Relaxed crystal structures

Cu2InAlSeS3 (P1), relaxed in r2SCAN+rVV10:
{"group": "P1", "cell": {"a": 5.45, "b": 5.456, "c": 6.668, "alpha": 113.85, "beta": 114.15, "gamma": 90.19}, "sites": [["Cu", "1a", 0, 0, 0], ["Cu", "1a", 0.2051, 0.7331, 0.4712], ["In", "1a", 0.7317, 0.2602, 0.4841], ["Al", "1a", 0.4744, 0.5161, 0.9919], ["Se", "1a", 0.5914, 0.1194, 0.7515], ["S", "1a", 0.1284, 0.6503, 0.7529], ["S", "1a", 0.336, 0.392, 0.2222], ["S", "1a", 0.8535, 0.8569, 0.2223]]}

Al2S3 (P61), relaxed in r2SCAN+rVV10:
{"group": "P6_1", "cell": {"a": 6.431, "c": 17.902}, "sites": [["Al", "6a", 0.3236, -0.009, 0.1295], ["Al", "6a", 0.0129, 0.3574, 0.125], ["S", "6a", 0.3358, 0.0004, 0.0012], ["S", "6a", 0.0126, 0.3354, -0.0025], ["S", "6a", 0.6685, 0.6619, 0.0028]]}

Al2S3 (P61), relaxed in HSEsol:
{"group": "P6_1", "cell": {"a": 6.428, "c": 17.817}, "sites": [["Al", "6a", 0.3249, -0.0073, 0.1295], ["Al", "6a", 0.0146, 0.3593, 0.1248], ["S", "6a", 0.3375, 0.0008, 0.0007], ["S", "6a", 0.0147, 0.3361, -0.0029], ["S", "6a", 0.67, 0.6624, 0.0023]]}

LiAl5S8 (F-43m), no spin, relaxed in r2SCAN+rVV10:
{"group": "F-43m", "cell": {"a": 9.976}, "sites": [["Li", "4a", 0, 0, 0], ["Al", "4c", 0.25, 0.25, 0.25], ["Al", "16e", 0.6323, 0.6323, 0.6323], ["S", "16e", 0.3834, 0.3834, 0.3834], ["S", "16e", 0.8673, 0.8673, 0.8673]]}

CuIn5S8 (R-3m), relaxed in HSEsol:
{"group": "R-3m", "cell": {"a": 7.513, "c": 37.028}, "sites": [["Cu", "6c", 0, 0, 0.062], ["In", "6c", 0, 0, 0.5628], ["In", "6c", 0, 0, 0.2562], ["In", "9e", 0.5, 0, 0], ["In", "9d", 0.5, 0, 0.5], ["S", "6c", 0, 0, 0.1286], ["S", "6c", 0, 0, 0.6281], ["S", "18h", -0.1707, 0.1707, 0.04], ["S", "18h", -0.1784, 0.1784, 0.5414]]}

In2SeS2 (Pbcn), relaxed in PBEsol:
{"group": "Pbcn", "cell": {"a": 9.674, "b": 6.66, "c": 6.93}, "sites": [["In", "8d", 0.1195, 0.2574, 0.0379], ["S", "8d", 0.1492, 0.386, 0.4023], ["Se", "4c", 0, 0.9509, 0.25]]}

Al2S3 (Pbcn), relaxed in PBEsol:
{"group": "Pbcn", "cell": {"a": 8.798, "b": 6.068, "c": 6.233}, "sites": [["Al", "8d", 0.1067, 0.2505, 0.0356], ["S", "8d", 0.1533, 0.3887, 0.3994], ["S", "4c", 0, 0.9499, 0.25]]}
